Relaxed point defects in OsRu3Zn4Ni24 (Cmmm)

Each is one defect in a periodic cell, named by the atoms that it adds and removes. Nearby atoms may have rearranged, and its site needn't be the most stable one. Unless it was free, the lattice is the bulk crystal's, which may come from another functional.

One interstitial H atom (HNi48Os2Ru6Zn8, net moment 14.3 μB), relaxed in r2SCAN with the lattice free:
65
Lattice="-0.0001 -9.9547 0 -10.0213 -0.0001 0 5.0107 4.9774 -7.1622" pbc="T T T"
Zn 2.487 2.488 -7.097
Ni 1.227 -6.2 -5.376
Ni 3.745 -6.198 -5.379
Ni -3.78 -3.758 -5.395
Ni -1.267 -3.757 -5.394
Ni 1.234 -3.748 -5.387
Ni 3.738 -3.75 -5.39
Ni -3.781 -1.222 -5.394
Ni -1.268 -1.221 -5.395
Ni 1.235 -1.229 -5.39
Ni 3.739 -1.231 -5.387
Ni -3.78 1.23 -5.394
Ni -1.269 1.228 -5.396
Ni 1.228 1.219 -5.379
Ni 3.746 1.221 -5.376
Ni -3.779 3.748 -5.396
Ni -1.268 3.746 -5.394
Ni -2.524 -2.489 -3.657
Ni -5.028 -4.976 -3.596
Ru -2.522 -5.005 -3.616
Ni -0.02 -4.977 -3.596
Ru 2.485 -4.976 -3.593
Zn -5.035 -2.49 -3.602
Zn -0.013 -2.489 -3.602
Ni 2.487 -2.489 -3.595
Ni -5.028 -0.002 -3.596
Ru -2.526 0.026 -3.616
Ni -0.02 -0.003 -3.596
Ru 2.488 -0.003 -3.593
Zn -5.027 2.489 -3.594
Ni -2.524 2.488 -3.602
Zn -0.021 2.487 -3.594
Ni 2.487 2.488 -3.594
H -2.524 -2.489 -2.025
Ni -6.281 -6.205 -1.803
Ni -3.774 -6.206 -1.803
Ni -1.273 -6.208 -1.805
Ni 1.233 -6.207 -1.805
Ni -6.282 -3.75 -1.802
Ni -3.785 -3.764 -1.801
Ni -1.264 -3.762 -1.803
Ni 1.233 -3.748 -1.804
Ni -6.282 -1.231 -1.804
Ni -3.784 -1.217 -1.803
Ni -1.264 -1.215 -1.801
Ni 1.234 -1.229 -1.802
Ni -6.281 1.228 -1.805
Ni -3.775 1.229 -1.805
Ni -1.274 1.228 -1.803
Ni 1.233 1.226 -1.803
Zn -7.535 -7.467 -0.014
Ni -5.03 -7.463 -0.015
Zn -2.524 -7.467 -0.014
Ni -0.018 -7.47 -0.015
Ni -7.532 -4.979 -0.018
Os -5.027 -4.979 -0.016
Ni -2.527 -4.983 -0.008
Ru -0.021 -4.978 -0.016
Zn -7.535 -2.489 -0.018
Ni -5.029 -2.493 -0.013
Ni -0.02 -2.486 -0.013
Ni -7.538 0 -0.018
Ru -5.027 0 -0.016
Ni -2.521 0.004 -0.008
Os -0.021 0 -0.016
